Relaxed structures: amorphous SiO2/HfO2 with an oxide layer of 50% Al and 50% Sm

Each slab has the added oxide between SiO2 below and HfO2 above. Learned potentials melted, quenched and relaxed it. DFT then relaxed only its middle, for up to 12 steps.

A slab (Al4Hf24O108Si24Sm4), relaxed in r2SCAN:
164
Lattice="10.5 0 0 0 10.5 0 0 0 29" pbc="T T F"
O 0.985 2.749 5.292
O 1.237 5.369 5.419
O 4.037 5.784 5.49
O 2.299 7.861 5.644
O 2.121 0.061 5.666
O 10.129 0.573 5.667
O 9.185 4.072 5.875
Si 1.067 1.28 6.001
Si 0.334 4.105 5.989
O 6.572 4.59 5.978
Si 2.515 6.272 5.967
O 6.233 7.219 6.038
O 8.583 8.67 5.971
O 7.373 2.01 6.054
Si 5.492 5.781 6.304
Si 7.741 3.559 6.506
Si 1.964 9.177 6.541
O 6.373 9.893 6.511
Si 9.562 9.841 6.579
Si 7.108 8.425 6.67
Si 7.122 0.737 7.069
O 0.416 9.106 7.091
O 8.574 0.166 7.596
O 1.441 1.63 7.57
O 0.587 4.054 7.59
O 2.531 6.176 7.584
O 5.068 5.57 7.864
O 2.905 9.26 7.867
O 3.155 3.699 8.135
O 7.752 3.458 8.161
O 7.347 8.009 8.23
O 6.284 1.317 8.326
Si 1.657 3.068 8.306
Si 3.575 5.255 8.419
Si 6.83 2.601 9.177
Si 2.468 9.389 9.427
O 5.572 3.445 9.778
O 1.459 2.907 9.881
O 2.117 7.868 9.887
Si 7.429 8.199 9.868
O 3.429 5.567 9.98
O 3.792 10.075 10.049
O 6.233 9.254 10.13
O 1.308 10.255 10.144
O 7.761 2.182 10.424
O 8.722 9.007 10.43
Si 2.99 6.881 10.802
O 7.224 6.872 10.82
Si 4.878 9.31 10.933
O 4.342 7.757 11.139
Si 5.144 3.653 11.331
Si 1.972 3.06 11.409
O 3.587 3.356 11.612
Si 1.113 0.158 11.722
O 10.025 0.309 11.848
O 5.67 5.048 11.921
Si 8.796 9.749 11.906
O 1.931 1.541 12.045
Si 7.42 1.899 11.989
O 5.839 2.389 12.146
O 7.532 0.304 12.209
O 1.101 4.103 12.182
O 2.408 6.566 12.235
Si 6.777 6.229 12.292
O 4.873 9.895 12.409
O 8.322 2.818 12.927
O 8.024 5.442 13.042
O 1.629 9.707 12.953
O 8.714 8.751 13.125
O 6.061 7.284 13.284
Sm 3.822 7.991 13.531
Sm 4.262 1.204 13.719
Sm 1.121 5.528 13.814
Si 8.294 4.091 13.954
Sm 6.845 9.325 14.429
O 6.348 1.165 14.618
O 9.811 4.105 14.596
Al 1.191 10.229 14.657
O 10.459 1.067 14.802
O 1.958 7.529 14.763
O 4.587 9.62 14.898
O 1.798 3.539 15.014
O 7.247 3.884 15.14
O 2.615 0.587 15.155
O 3.364 5.494 15.24
Al 0.26 2.751 15.371
O 4.393 2.965 15.425
Si 3.176 3.962 15.807
O 8.231 9.603 16.076
Hf 6.399 2.378 16.189
Al 2.746 6.88 16.172
O 0.644 9.449 16.178
Hf 9.582 0.39 16.63
Hf 3.77 10.272 16.68
O 6.245 8.107 16.794
O 3.607 8.184 16.924
O 5.478 0.682 17.106
O 10.383 2.37 17.052
O 8.05 1.723 17.212
O 2.879 4.091 17.396
O 1.659 6.481 17.46
O 9.283 7.027 17.616
O 2.826 1.464 17.653
Hf 7.854 8.484 17.82
Hf 0.512 8.203 17.872
O 5.337 5.952 18.014
O 5.536 3.043 18.109
O 9.53 9.681 18.257
Al 3.761 2.897 18.422
Hf 4.962 7.953 18.462
Hf 9.3 2.667 18.837
O 4.107 9.854 18.786
O 1.633 9.322 18.908
O 7.939 4.261 18.952
O 0.119 4.351 19.097
O 6.574 9.348 19.097
Hf 5.833 0.71 19.179
Hf 2.199 5.491 19.236
Hf 2.158 0.582 19.345
Hf 5.876 4.77 19.336
Hf 9.212 5.83 19.28
O 7.436 6.88 19.627
O 0.432 1.652 19.678
O 3.801 4.257 19.654
O 0.477 6.932 19.704
O 3.615 6.976 19.686
O 3.992 1.679 19.795
O 7.511 1.728 19.752
O 2.17 0.439 21.376
O 5.679 0.442 21.374
O 9.18 0.442 21.37
O 2.168 5.691 21.378
O 5.677 5.696 21.374
O 9.174 5.695 21.381
O 2.172 2.963 21.576
O 5.675 2.967 21.566
O 9.173 2.969 21.568
O 2.182 8.216 21.573
O 5.682 8.219 21.565
O 9.185 8.217 21.573
Hf 0.421 1.849 21.859
Hf 3.925 1.851 21.861
Hf 7.427 1.851 21.855
Hf 0.431 7.099 21.866
Hf 3.931 7.102 21.86
Hf 7.431 7.102 21.86
Hf 2.173 4.434 22.961
Hf 5.676 4.436 22.955
Hf 9.174 4.435 22.961
Hf 2.183 9.684 22.962
Hf 5.684 9.684 22.956
Hf 9.184 9.687 22.957
O 0.426 0.473 23.331
O 3.928 0.475 23.33
O 7.435 0.475 23.325
O 0.425 5.724 23.338
O 3.924 5.726 23.328
O 7.422 5.728 23.333
O 0.419 3.282 23.388
O 3.927 3.286 23.386
O 7.423 3.285 23.384
O 0.436 8.532 23.393
O 3.938 8.534 23.388
O 7.431 8.535 23.386

A slab (Al4Hf24O108Si24Sm4), relaxed in r2SCAN:
164
Lattice="10.5 0 0 0 10.5 0 0 0 29" pbc="T T F"
O 3.092 10.142 5.345
O 5.09 1.649 5.362
O 2.459 2.173 5.378
O 7.808 2.2 5.627
O 2.63 7.328 5.652
Si 3.602 1.123 5.848
O 10.441 2.784 5.942
O 6.095 4.151 5.889
O 2.141 4.635 6.035
O 9.418 0.23 6.106
Si 6.279 2.517 6.079
O 0.182 6.115 6.098
Si 3.26 8.761 6.195
Si 1.507 3.139 6.274
Si 9.194 1.832 6.404
Si 1.749 6.162 6.428
O 4.846 8.746 6.419
O 8.343 5.433 6.535
O 9.32 8.074 6.662
O 6.265 6.781 6.834
Si 6.777 5.261 6.879
Si 9.443 6.507 7.034
O 7.219 9.412 6.957
Si 8.832 9.543 7.058
Si 6.088 8.315 7.325
O 3.617 1.126 7.478
O 6.202 2.205 7.678
O 2.619 8.9 7.673
O 1.699 2.822 7.869
O 8.988 1.961 8.028
O 1.749 6.509 8.035
O 6.53 4.688 8.379
Si 3.077 2.262 8.505
O 4.138 3.494 8.606
O 9.324 9.931 8.557
O 9.465 6.393 8.665
Si 2.61 7.685 8.747
Si 5.746 3.326 8.756
O 5.972 8.357 8.957
O 3.969 6.852 9.061
Si 9.087 0.88 9.312
O 2.955 1.573 9.925
Si 5.139 7.46 9.992
O 1.975 8.223 10.101
O 7.699 0.72 10.195
O 6.131 2.919 10.236
Si 9.731 5.887 10.18
O 10.247 0.991 10.44
O 0.469 4.791 10.362
O 8.356 5.106 10.615
O 5.942 6.24 10.606
O 9.922 7.131 11.117
O 4.467 8.276 11.28
Sm 0.377 9.022 11.333
Si 3.148 1.882 11.48
Si 7.144 5.638 11.5
Si 7.375 0.526 11.793
O 1.704 2.64 11.813
Si 5.877 3.053 11.819
Si 0.833 4.109 11.78
O 3.766 0.446 11.95
O 4.253 2.955 11.985
O 6.235 9.894 12.03
Si 4.663 9.623 12.238
O 6.445 4.449 12.345
O 6.724 1.856 12.468
O 10.013 3.539 12.511
O 7.584 6.804 12.516
O 8.765 0.218 12.553
Hf 10.285 1.553 12.604
O 1.272 0.257 12.754
O 1.673 5.048 12.765
Sm 3.109 6.765 12.95
O 1.47 8.222 13.103
O 3.976 9.126 13.66
O 5.221 6.603 13.808
Si 6.816 7.031 13.917
Al 2.188 9.706 13.854
O 6.918 8.527 14.498
O 0.014 1.896 14.616
O 5.223 3.585 14.89
O 7.23 5.901 15.022
O 5.012 0.471 15.076
Sm 1.051 4.683 15.056
O 2.996 5.958 15.107
O 1.964 0.045 15.398
O 2.364 2.639 15.391
O 10.072 6.202 15.48
Si 1.21 1.501 15.606
Hf 5.145 5.42 15.63
Hf 5.4 9.108 15.677
Hf 4.496 2.118 15.904
Hf 8.534 6.007 16.605
O 5.297 7.176 16.692
O 3.724 9.043 16.922
O 0.732 1.331 17.169
O 9.286 4.317 17.226
O 6.577 9.458 17.233
O 4.07 4.687 17.282
Sm 2.664 6.907 17.315
O 5.823 1.757 17.367
O 1.507 4.802 17.426
O 6.793 4.816 17.414
O 1.171 8.696 17.492
O 3.236 1.874 17.671
O 8.371 1.733 17.836
Hf 2.383 10.349 17.778
Al 7.537 0.195 18.106
Al 7.861 3.424 18.192
Al 2.708 3.597 18.188
O 9.333 6.852 18.285
O 9.141 10.076 18.713
Hf 0.022 4.96 18.903
Hf 5.34 5.157 18.948
Hf 5.299 8.49 18.856
Hf 10.151 1.563 18.963
O 4.032 6.912 19.036
Hf 10.394 8.468 18.969
Hf 4.875 1.661 19.107
O 3.929 10.273 19.098
O 1.279 3.239 19.325
O 6.535 3.347 19.444
O 9.249 3.406 19.443
O 3.983 3.526 19.436
O 1.149 6.759 19.402
O 6.521 6.921 19.417
O 1.141 10.437 19.415
O 6.464 10.485 19.485
O 0.1 1.611 21.066
O 5.35 1.606 21.078
O 0.096 5.107 21.067
O 5.346 5.101 21.08
O 0.098 8.609 21.068
O 5.347 8.597 21.079
O 2.63 1.606 21.262
O 7.878 1.604 21.272
O 2.625 5.11 21.264
O 7.872 5.101 21.28
O 2.627 8.609 21.264
O 7.876 8.603 21.275
Hf 1.512 3.357 21.545
Hf 1.511 6.858 21.548
Hf 1.512 10.358 21.548
Hf 6.761 3.351 21.567
Hf 6.761 6.852 21.566
Hf 6.764 10.353 21.562
Hf 4.096 1.604 22.659
Hf 9.353 1.605 22.657
Hf 4.094 5.106 22.66
Hf 9.353 5.102 22.659
Hf 4.094 8.605 22.66
Hf 9.351 8.604 22.658
O 0.148 3.357 23.024
O 5.391 3.352 23.039
O 5.392 6.85 23.039
O 0.147 6.856 23.025
O 0.146 10.36 23.023
O 5.391 10.354 23.029
O 2.949 3.357 23.075
O 8.206 3.351 23.092
O 2.949 6.859 23.079
O 8.207 6.856 23.088
O 2.948 10.356 23.082
O 8.205 10.356 23.088

A slab (Al4Hf24O108Si24Sm4), relaxed in r2SCAN:
164
Lattice="10.5 0 0 0 10.5 0 0 0 29" pbc="T T F"
O 4.387 8.602 5.26
O 2.157 7.042 5.4
O 7.006 9.18 5.425
O 1.742 9.541 5.478
O 4.971 0.527 5.67
O 9.665 8.575 5.688
Si 2.89 8.423 5.836
Si 5.517 9.542 5.977
O 5.868 2.868 6.115
O 2.182 4.626 6.14
O 10.315 5.756 6.08
O 10.125 0.453 6.208
O 7.888 6.806 6.184
O 8.047 4.34 6.285
Si 8.16 8.385 6.259
Si 0.329 9.527 6.298
O 3.144 2.26 6.423
Si 1.388 6 6.377
Si 4.702 1.822 6.582
O 0.4 2.81 6.598
Si 8.85 5.644 6.749
Si 1.938 3.24 6.903
Si 7.188 3.207 7.006
Si 9.874 1.693 7.18
O 8.286 2.009 7.162
O 3.113 8.473 7.453
O 5.635 9.435 7.59
O 0.643 9.047 7.836
O 1.496 6.551 7.909
O 8.072 8.752 7.853
O 4.987 1.571 8.174
O 8.966 5.626 8.372
Si 1.843 8.073 8.377
O 1.97 3.516 8.488
O 6.578 3.609 8.476
O 10.328 1.296 8.664
Si 6.776 9.222 8.717
Si 5.518 2.671 9.269
O 7.313 0.082 9.434
O 4.147 3.267 9.846
Si 2.557 3.065 9.929
Si 9.438 5.533 9.894
O 1.83 8.203 9.932
O 6.34 8.219 9.934
O 0.541 5.269 9.985
Si 0.238 1.218 10.212
O 1.861 1.589 10.312
O 8.694 4.233 10.529
O 6.293 2.159 10.59
Si 6.703 0.637 10.829
O 10.205 10.283 10.753
O 9.283 6.735 10.947
O 4.058 7.811 11.048
O 5.367 10.27 11.088
O 10.102 2.238 11.335
O 2.253 3.946 11.265
Si 5.431 8.624 11.261
Si 2.491 7.968 11.376
Si 1.204 5.165 11.459
Si 9.344 3.592 11.862
O 7.887 0.569 11.977
O 1.88 6.54 11.979
Si 9.2 10.009 12.012
O 8.438 8.622 12.133
O 2.094 9.175 12.319
O 0.029 4.585 12.45
Si 8.74 7.056 12.476
O 7.518 6.083 12.756
O 5.817 8.48 12.809
O 8.213 3.341 12.985
Sm 2.042 1.352 13.437
O 9.989 10.312 13.372
O 4.041 0.511 13.601
Al 7.211 4.719 13.774
O 9.758 7.06 13.78
O 5.598 4.235 14.142
Sm 1.092 8.637 14.223
Sm 8.562 1.447 14.323
Hf 4.908 9.473 14.29
O 0.019 2.301 14.614
O 3.387 8.276 14.802
O 2.595 3.045 14.852
O 1.631 0.076 15.202
O 8.207 4.96 15.256
O 6.271 10.396 15.384
Hf 4.408 3.796 15.635
O 7.167 2.393 15.75
Al 1.066 3.102 15.76
Hf 9.944 6.112 15.782
O 1.17 7.117 15.847
O 3.391 5.292 16.304
Al 6.091 1.196 16.533
Al 7.569 3.92 16.54
O 0.256 4.471 16.478
Hf 3.184 7.274 16.548
O 5.193 7.272 16.738
O 4.536 2.034 16.782
O 5.985 4.489 16.988
Hf 1.645 0.204 17.204
O 9.205 6.964 17.326
O 1.251 2.282 17.363
O 3.004 9.198 17.444
O 0.01 9.831 17.64
O 8.594 3.442 17.859
O 6.906 0.98 18.061
O 7.385 8.726 18.094
Hf 5.454 6.027 18.199
Si 8.292 7.467 18.568
Hf 0.231 3.676 18.7
O 3.522 6.947 18.759
O 4.131 4.527 18.926
O 0.998 5.435 18.922
O 7.293 6.247 18.932
Sm 3.869 2.175 19.104
O 4.822 0.097 19.225
O 1.936 0.31 19.266
Hf 7.703 2.305 19.355
Hf 3.519 9.041 19.458
Hf 6.736 9.874 19.502
Hf 0.007 9.785 19.649
O 8.68 0.413 19.783
O 9.165 8.132 19.834
Hf 2.698 5.362 19.899
O 5.834 2.706 20.025
O 1.95 3.294 19.957
O 9.4 3.028 20.102
O 5.426 8.299 20.062
O 1.714 8.366 20.115
O 0.204 4.362 21.707
O 3.704 4.363 21.709
O 7.206 4.36 21.708
O 0.212 9.614 21.703
O 3.711 9.608 21.704
O 7.205 9.612 21.706
O 0.205 1.837 21.901
O 3.707 1.835 21.895
O 7.203 1.834 21.899
O 0.201 7.086 21.902
O 3.705 7.084 21.905
O 7.209 7.082 21.896
Hf 1.956 2.952 22.188
Hf 5.454 2.954 22.19
Hf 8.953 2.952 22.19
Hf 1.954 8.2 22.187
Hf 5.458 8.2 22.188
Hf 8.954 8.202 22.187
Hf 0.206 0.365 23.288
Hf 3.708 0.364 23.286
Hf 7.204 0.367 23.29
Hf 0.2 5.614 23.293
Hf 3.702 5.614 23.295
Hf 7.205 5.616 23.292
O 1.959 1.51 23.711
O 5.453 1.515 23.718
O 8.953 1.515 23.717
O 1.952 4.319 23.663
O 5.452 4.322 23.665
O 8.953 4.322 23.663
O 1.949 6.761 23.717
O 5.458 6.763 23.715
O 8.951 6.766 23.722
O 1.959 9.569 23.659
O 5.459 9.572 23.661
O 8.959 9.575 23.655

A slab (Al4Hf24O108Si24Sm4), relaxed in r2SCAN:
164
Lattice="10.5 0 0 0 10.5 0 0 0 29" pbc="T T F"
O 2.104 0.169 5.443
O 1.002 2.716 5.38
O 2.278 7.878 5.402
O 9.487 4.816 5.497
O 1.642 5.239 5.509
O 3.65 2.209 5.645
O 10.461 9.365 5.705
Si 0.465 4.179 5.922
Si 2.14 1.703 5.995
Si 1.547 9.244 5.984
O 6.905 5.936 6.146
O 4.192 6.049 6.087
Si 2.596 6.413 6.107
O 9.032 7.354 6.088
O 7.857 9.764 6.051
O 5.622 3.816 6.244
O 6.033 1.217 6.417
Si 8.516 5.862 6.359
Si 9.152 8.893 6.516
Si 4.952 2.414 6.593
Si 5.515 5.344 6.76
Si 6.982 0.121 7.119
O 0.287 3.91 7.513
O 2.01 1.713 7.631
O 1.738 9.137 7.587
O 2.138 6.531 7.662
O 8.753 5.523 7.922
O 6.092 9.52 7.949
O 8.085 0.843 8.103
O 4.447 2.524 8.143
O 9.304 9.105 8.152
O 5.449 5.414 8.396
O 3.814 0.083 8.511
Si 2.284 7.912 8.484
Si 9.769 4.477 8.613
Si 3.244 1.565 8.673
O 3.886 8.082 8.733
Si 4.805 9.402 8.92
Si 9.009 10.407 9.069
O 8.913 3.422 9.477
O 10.361 0.59 9.731
O 0.199 5.284 9.73
O 1.356 7.741 9.785
Si 5.355 5.099 9.956
O 2.918 1.853 10.248
O 4.341 3.93 10.397
O 5.367 9.487 10.423
O 6.836 4.797 10.489
O 4.621 6.381 10.585
Si 0.8 6.468 10.639
O 8.452 9.991 10.586
Si 7.845 3.523 10.724
O 7.026 2.179 10.928
Si 9.845 0.145 11.254
Si 3.596 2.885 11.335
O 2.123 5.992 11.489
O 10.163 6.971 11.694
Si 3.595 6.557 11.816
Si 5.126 8.914 11.908
O 0.318 9.51 11.918
O 3.598 8.209 11.971
O 8.645 3.905 12.1
O 9.568 1.294 12.306
O 6.167 7.741 12.295
O 2.463 3.472 12.382
O 4.562 2.309 12.525
Si 10.445 8.137 12.802
Sm 6.684 1.254 12.868
O 5.014 10.119 12.944
O 4.377 5.98 13.131
Sm 0.305 2.989 13.155
Si 5.794 6.744 13.565
Sm 2.5 9.671 13.585
Al 7.991 4.293 13.699
O 1.219 7.846 13.682
O 9.102 8.553 13.708
O 2.215 1.382 13.92
Al 3.356 2.717 13.871
O 7.039 5.731 13.86
O 9.566 4.43 14.421
O 7.281 2.858 14.46
O 0.243 10.46 14.562
O 7.997 0.32 14.722
Si 9.297 9.841 14.772
O 5.737 7.656 14.852
O 4.252 3.008 15.294
O 1.318 3.296 15.259
O 2.61 9.885 15.746
Sm 7.724 7.346 15.768
Hf 1.316 1.205 15.909
O 9.88 2.005 16.021
Hf 7.877 1.901 16.246
O 9.189 9.142 16.242
Hf 10.219 4.094 16.306
O 9.493 6.08 16.499
O 3.863 7.248 16.899
Al 2.863 8.656 16.918
O 6.071 1.588 17.112
Hf 4.407 2.785 17.218
O 2.62 1.829 17.313
O 8.467 3.562 17.431
O 0.642 0.309 17.724
O 5.988 4.442 17.704
O 6.618 7.385 17.687
O 1.394 7.87 17.707
Al 9.586 9.985 17.821
O 0.75 4.781 17.924
O 8.184 0.575 17.956
O 3.534 4.408 18.042
Hf 4.868 6.131 18.11
Hf 10.33 6.664 18.203
O 3.339 9.468 18.469
O 9.275 8.483 18.734
O 4.369 1.444 19.043
Hf 6.346 0.893 19.063
Hf 7.441 4.402 19.099
Hf 2.318 0.832 19.155
O 8.736 5.991 19.266
Hf 2.137 4.569 19.405
Hf 7.509 7.777 19.443
Hf 2.399 8.032 19.528
O 3.57 6.364 19.611
O 1.532 2.671 19.824
O 6.439 9.521 19.829
O 6.707 2.683 19.862
O 6.275 6.083 19.857
O 1.039 6.32 19.915
O 1.301 9.695 20.006
O 7.649 0.911 21.549
O 2.402 0.915 21.561
O 2.405 4.413 21.567
O 7.652 4.418 21.551
O 2.402 7.908 21.56
O 7.651 7.91 21.555
O 5.122 0.904 21.749
O 10.377 7.912 21.749
O 10.378 0.914 21.75
O 5.128 4.407 21.758
O 10.379 4.41 21.755
O 5.126 7.904 21.755
Hf 0.996 2.662 22.049
Hf 6.239 2.656 22.033
Hf 0.996 6.161 22.046
Hf 6.245 6.157 22.043
Hf 0.993 9.661 22.04
Hf 6.24 9.656 22.038
Hf 3.658 0.903 23.145
Hf 8.905 0.91 23.134
Hf 8.906 4.41 23.137
Hf 3.658 7.902 23.146
Hf 8.909 7.911 23.137
Hf 3.661 4.404 23.151
O 2.366 2.655 23.524
O 7.614 2.663 23.5
O 2.366 6.163 23.523
O 7.615 6.162 23.517
O 2.366 9.66 23.512
O 7.614 9.666 23.507
O 4.81 2.65 23.568
O 10.054 2.659 23.57
O 4.81 6.152 23.573
O 10.055 6.163 23.564
O 4.809 9.653 23.571
O 10.055 9.661 23.563

A slab (Al4Hf24O108Si24Sm4), relaxed in r2SCAN:
164
Lattice="10.5 0 0 0 10.5 0 0 0 29" pbc="T T F"
O 3.56 4.599 5.175
O 1.228 3.155 5.378
O 6.222 5.467 5.429
O 5.62 2.829 5.502
O 1.014 5.761 5.528
O 0.452 0.403 5.773
Si 5.069 4.354 5.822
Si 2.032 4.522 5.827
O 8.871 6.285 5.843
O 6.392 0.08 5.886
O 6.923 8.059 5.951
O 0.21 8.219 6.033
Si 7.275 6.494 6.184
Si 0.953 1.858 6.339
Si 10.4 6.647 6.329
Si 6.131 1.59 6.453
Si 10.399 9.663 6.705
Si 7.186 9.444 6.765
O 2.431 1.623 6.949
O 8.786 9.761 6.876
O 7.603 1.926 7.013
O 10.278 2.245 7.393
O 4.848 4.446 7.428
O 2.263 4.556 7.439
O 5.017 1.381 7.607
O 8.531 4.134 7.768
O 7.056 6.276 7.776
Si 8.781 2.547 7.9
O 0.083 6.417 7.939
Si 3.51 1.493 8.141
O 0.661 9.747 8.151
O 6.623 9.384 8.3
Si 3.548 4.322 8.398
Si 7.683 5.137 8.707
O 3.064 0.186 8.95
O 3.448 2.837 9.045
Si 10.411 5.729 9.407
Si 1.558 10.199 9.383
O 8.873 2.114 9.461
O 6.726 4.17 9.562
O 0.573 4.285 9.569
O 3.731 5.402 9.578
O 8.802 5.803 9.707
Si 5.977 8.873 9.807
O 5.926 7.165 10.046
O 0.698 0.862 10.158
O 1.815 8.892 10.218
O 4.523 9.209 10.421
Si 9.905 1.713 10.654
Si 4.807 6.086 10.669
O 0.728 6.525 10.661
O 6.938 9.809 10.754
O 6.403 2.058 11.13
Si 6.546 3.698 11.109
Al 3.151 8.435 11.192
Sm 1.716 4.17 11.465
O 5.335 4.753 11.486
Si 7.161 0.657 11.619
O 8.824 0.85 11.585
O 3.764 6.856 11.607
O 10.431 2.725 11.803
O 7.769 4.064 12.105
Si 0.703 7.301 12.099
O 9.726 7.787 12.425
O 1.867 8.374 12.591
O 2.84 2.756 12.675
O 1.056 5.939 13.102
O 6.93 0.436 13.187
Si 7.881 4.377 13.714
Sm 9.393 1.62 13.767
Al 9.178 8.434 13.929
O 9.453 4.815 14.027
O 6.902 5.658 13.95
Si 2.693 2.065 14.111
O 9.893 9.965 14.194
O 3.541 0.63 14.294
O 1.125 1.555 14.351
O 7.548 8.229 14.449
O 7.761 3.014 14.507
Si 0.173 5.734 14.476
Sm 1.621 9.801 14.558
Sm 5.747 10.158 14.894
Si 6.762 6.903 14.975
O 10.105 7.206 15.001
O 5.279 7.62 15.07
O 3.016 3.092 15.309
O 2.232 7.817 15.536
O 1.037 5.274 15.779
Al 2.534 4.361 16.319
O 7.104 0.3 16.432
O 7.265 6.315 16.385
Hf 3.903 7.558 16.514
O 3.87 5.501 16.602
Hf 0.594 7.498 16.841
O 0.549 9.472 16.848
O 4.173 9.579 16.838
O 2.532 3.943 18.045
O 2.237 7.071 18.025
O 9.44 7.126 18.023
O 9.285 1.716 18.142
O 5.288 7.022 18.188
Hf 7.367 0.713 18.286
O 2.163 1.085 18.333
O 5.476 1.764 18.316
Hf 7.396 5.822 18.284
Hf 0.216 0.273 18.455
Hf 4.089 0.292 18.493
Hf 4.104 5.193 18.692
O 8.621 4.469 18.822
O 5.967 4.478 18.874
O 8.809 9.825 18.981
O 6.054 9.816 19.074
O 0.663 9.151 19.586
Hf 2.178 2.739 19.733
O 3.643 9.137 19.666
Hf 9.353 2.955 19.807
Hf 5.445 8.141 19.834
Hf 9.354 8.054 19.782
O 0.582 3.854 19.945
Hf 2.095 7.802 19.893
Al 5.484 2.688 19.955
O 7.399 7.096 20.004
O 3.946 3.773 20.115
O 7.298 1.945 20.156
O 0.371 1.34 20.26
O 3.98 1.344 20.325
O 3.854 6.6 20.28
O 0.391 6.77 20.362
O 2.139 2.648 21.934
O 5.642 2.651 21.931
O 9.133 2.654 21.935
O 2.155 7.897 21.927
O 5.649 7.901 21.927
O 9.141 7.902 21.933
O 2.144 0.122 22.123
O 5.648 0.125 22.122
O 9.146 0.124 22.125
O 2.148 5.37 22.127
O 5.648 5.372 22.129
O 9.147 5.376 22.137
Hf 0.395 1.238 22.416
Hf 3.896 1.239 22.411
Hf 7.396 1.243 22.414
Hf 0.4 6.485 22.416
Hf 3.899 6.488 22.413
Hf 7.396 6.491 22.419
Hf 2.145 3.902 23.519
Hf 5.644 3.902 23.519
Hf 9.143 3.903 23.523
Hf 2.15 9.15 23.512
Hf 5.649 9.153 23.511
Hf 9.147 9.155 23.517
O 0.389 2.606 23.89
O 3.895 2.608 23.886
O 7.389 2.61 23.892
O 0.399 5.048 23.949
O 3.894 5.051 23.945
O 7.394 5.053 23.949
O 0.405 7.856 23.883
O 3.903 7.859 23.885
O 7.393 7.861 23.891
O 0.397 10.297 23.942
O 3.897 10.301 23.937
O 7.399 10.303 23.939

A slab (Al4Hf24O108Si24Sm4), relaxed in r2SCAN:
164
Lattice="10.5 0 0 0 10.5 0 0 0 29" pbc="T T F"
O 8.038 7.598 5.358
O 1.297 8.131 5.443
O 9.515 9.741 5.38
O 1.598 0.231 5.608
O 1.614 5.299 5.561
O 8.597 4.931 5.743
O 6.602 9.758 5.837
O 2.584 2.646 5.857
Si 0.568 9.525 5.941
Si 8.099 9.102 5.988
O 4.185 0.449 6.319
Si 8.619 6.443 6.322
Si 1.216 6.733 6.284
Si 2.69 1.112 6.44
O 0.085 3.268 6.355
Si 1.607 3.85 6.365
O 10.165 6.702 6.723
Si 9.147 3.828 6.819
O 7.977 2.748 6.985
Si 5.559 10.349 6.977
O 2.138 6.81 7.619
O 8.351 9.051 7.599
O 0.426 9.484 7.567
O 6.371 1.012 7.724
O 7.773 6.522 7.695
O 2.039 4.202 7.884
O 2.243 1.185 8.01
O 9.152 0.88 8.185
Si 7.746 1.691 8.18
O 5.19 9.317 8.208
O 9.245 4.48 8.327
Si 9.56 9.828 8.355
Si 2.451 5.575 8.632
Si 8.066 5.465 8.875
O 4.051 5.562 8.877
O 6.657 4.666 8.954
Si 2.806 0.718 9.451
O 2.646 9.577 9.503
O 7.414 2.291 9.631
Si 4.326 9.427 9.576
Si 5.208 4.753 9.705
O 4.416 0.591 9.785
O 1.681 5.771 10.03
O 9.693 9.57 9.958
O 4.431 3.421 10.247
O 8.581 6.152 10.242
O 2.284 1.789 10.545
O 4.707 8.296 10.606
O 5.74 5.487 11.09
Si 7.46 1.95 11.193
Si 3.336 2.791 11.319
O 8.942 1.276 11.369
Si 9.344 10.205 11.405
Si 1.47 5.302 11.553
O 6.406 0.83 11.688
Si 9.173 6.171 11.766
O 2.329 3.984 11.884
O 10.406 5.074 11.869
O 7.153 3.316 12.009
O 8.081 9.423 12.097
O 9.814 7.524 12.289
Si 6.56 4.766 12.407
O 2.196 6.439 12.521
Sm 4.734 7.159 12.46
O 0.092 10.081 12.494
O 3.953 2.248 12.667
O 7.897 5.687 12.684
Si 6.8 10.187 12.776
O 5.544 9.214 13.102
O 5.451 5.067 13.499
O 10.401 2.046 13.664
Si 0.519 0.579 13.833
Al 9.986 8.493 13.776
O 7.271 0.378 14.142
O 2.113 0.691 14.116
Si 2.112 6.772 14.155
O 3.415 7.728 14.286
Sm 3.079 2.91 14.594
O 0.804 7.573 14.63
Sm 3.981 9.96 14.582
O 8.6 7.979 14.734
O 10.408 9.983 14.886
Al 9.966 3.098 14.997
O 2.174 5.364 14.975
O 4.716 1.504 15.246
O 8.331 2.582 15.446
O 9.826 4.884 15.445
Hf 6.567 1.009 15.858
O 0.955 2.794 15.928
Hf 8.657 6.518 15.912
O 6.899 5.407 16.051
O 5.568 9.673 16.201
Al 7.536 3.781 16.359
Hf 1.205 5.451 16.846
O 6.266 2.752 16.971
Sm 0.53 9.197 17.064
O 10.07 6.941 17.284
O 9.894 0.717 17.447
O 2.802 4.21 17.361
O 2.128 7.274 17.47
O 2.095 0.466 17.564
O 7.58 7.476 17.6
O 7.236 0.304 17.715
Hf 0.771 2.085 17.835
O 8.108 4.357 17.912
Hf 6.168 9.028 18.015
O 0.337 4.123 18.105
Hf 6.381 5.751 18.082
O 4.996 7.147 18.255
Al 6.011 2.646 18.694
O 5.305 4.301 18.932
O 4.476 1.933 19.003
O 9.827 9.21 19.029
O 4.48 9.458 18.961
Hf 3.181 7.569 19.144
Hf 8.701 0.493 19.156
Hf 3.336 3.888 19.209
Hf 3.176 0.422 19.266
Hf 8.942 7.439 19.321
O 9.906 2.167 19.468
Hf 9.31 4.139 19.47
O 2.049 2.275 19.631
O 7.309 2.186 19.738
O 2.553 5.72 19.723
O 2.065 9.185 19.737
O 7.348 9.188 19.729
O 7.397 5.93 19.776
O 10.067 5.924 19.829
O 3.299 0.497 21.394
O 8.55 0.497 21.398
O 3.297 3.997 21.396
O 8.549 3.996 21.4
O 3.3 7.497 21.393
O 8.551 7.495 21.398
O 0.771 0.497 21.587
O 6.021 0.497 21.591
O 0.769 3.997 21.591
O 6.019 3.995 21.59
O 0.77 7.497 21.59
O 6.024 7.496 21.59
Hf 1.885 2.248 21.877
Hf 7.137 2.247 21.883
Hf 1.885 5.748 21.877
Hf 7.136 5.745 21.881
Hf 1.887 9.247 21.875
Hf 7.138 9.246 21.88
Hf 4.55 0.495 22.98
Hf 9.802 0.495 22.981
Hf 4.548 3.994 22.981
Hf 9.8 3.996 22.984
Hf 4.55 7.495 22.977
Hf 9.8 7.496 22.983
O 3.255 9.25 23.35
O 0.448 2.245 23.404
O 3.254 2.248 23.352
O 5.696 2.246 23.407
O 8.506 2.248 23.358
O 0.447 5.747 23.405
O 5.694 5.744 23.403
O 8.504 5.748 23.357
O 3.253 5.751 23.351
O 0.448 9.247 23.403
O 5.696 9.245 23.403
O 8.505 9.249 23.355
